Relaxed structures: Cu2InAlTe4

In Cu2InAlTe4, one In atom in 5 was replaced by Ge or Hg. All runs used one cell of 40 atoms, in which the atoms and the lattice relaxed.

Ge substituting for In in Cu2InAlTe4 (I-4), 1 in 5, spin-polarized, relaxed in r2SCAN:
{"group": "I-4", "cell": {"a": 13.707, "c": 12.244}, "sites": [["Al", "2c", 0, 0.5, 0.25], ["Al", "8g", 0.0999, 0.1996, 0.7491], ["Cu", "2a", 0, 0, 0], ["Cu", "2d", 0, 0.5, 0.75], ["Cu", "8g", 0.0991, 0.1992, 0.252], ["Cu", "8g", 0.0999, 0.7011, 0.4998], ["Ge", "2b", 0, 0, 0.5], ["In", "8g", 0.0991, 0.7002, 0.0002], ["Te", "8g", 0.0392, 0.3491, 0.6301], ["Te", "8g", 0.0488, 0.8611, 0.8691], ["Te", "8g", 0.0506, 0.8409, 0.372], ["Te", "8g", 0.0621, 0.3507, 0.1313], ["Te", "8g", 0.2398, 0.7485, 0.6305]]}

Ge substituting for In in Cu2InAlTe4 (I-4), 1 in 5, spin-polarized, relaxed in PBEsol:
{"group": "I-4", "cell": {"a": 13.59, "c": 12.162}, "sites": [["Al", "2c", 0, 0.5, 0.25], ["Al", "8g", 0.0997, 0.1997, 0.749], ["Cu", "2a", 0, 0, 0], ["Cu", "2d", 0, 0.5, 0.75], ["Cu", "8g", 0.0992, 0.199, 0.2521], ["Cu", "8g", 0.1001, 0.7012, 0.5001], ["Ge", "2b", 0, 0, 0.5], ["In", "8g", 0.0987, 0.7001, 0.0004], ["Te", "8g", 0.0377, 0.3502, 0.6299], ["Te", "8g", 0.0495, 0.84, 0.3726], ["Te", "8g", 0.0498, 0.8626, 0.8692], ["Te", "8g", 0.0641, 0.3497, 0.1315], ["Te", "8g", 0.2386, 0.7494, 0.6306]]}

Hg substituting for In in Cu2InAlTe4 (I-4), 1 in 5, relaxed in r2SCAN:
{"group": "I-4", "cell": {"a": 13.709, "c": 12.239}, "sites": [["Al", "2c", 0, 0.5, 0.25], ["Al", "8g", 0.1018, 0.1982, 0.7493], ["Cu", "2a", 0, 0, 0], ["Cu", "2d", 0, 0.5, 0.75], ["Cu", "8g", 0.0988, 0.2006, 0.2498], ["Cu", "8g", 0.0989, 0.7007, 0.499], ["Hg", "2b", 0, 0, 0.5], ["In", "8g", 0.1009, 0.7004, 0.9999], ["Te", "8g", 0.0395, 0.3486, 0.6308], ["Te", "8g", 0.0489, 0.861, 0.8693], ["Te", "8g", 0.0506, 0.8387, 0.3691], ["Te", "8g", 0.0607, 0.3512, 0.1293], ["Te", "8g", 0.2376, 0.7496, 0.6298]]}

Hg substituting for In in Cu2InAlTe4 (I-4), 1 in 5, relaxed in PBEsol:
{"group": "I-4", "cell": {"a": 13.595, "c": 12.148}, "sites": [["Al", "2c", 0, 0.5, 0.25], ["Al", "8g", 0.1018, 0.198, 0.7491], ["Cu", "2a", 0, 0, 0], ["Cu", "2d", 0, 0.5, 0.75], ["Cu", "8g", 0.0988, 0.7005, 0.4993], ["Cu", "8g", 0.0991, 0.2007, 0.2498], ["Hg", "2b", 0, 0, 0.5], ["In", "8g", 0.1008, 0.7005, 0], ["Te", "8g", 0.0382, 0.3495, 0.6308], ["Te", "8g", 0.0492, 0.8379, 0.37], ["Te", "8g", 0.0499, 0.8625, 0.8693], ["Te", "8g", 0.0622, 0.3502, 0.1293], ["Te", "8g", 0.2362, 0.7505, 0.6298]]}
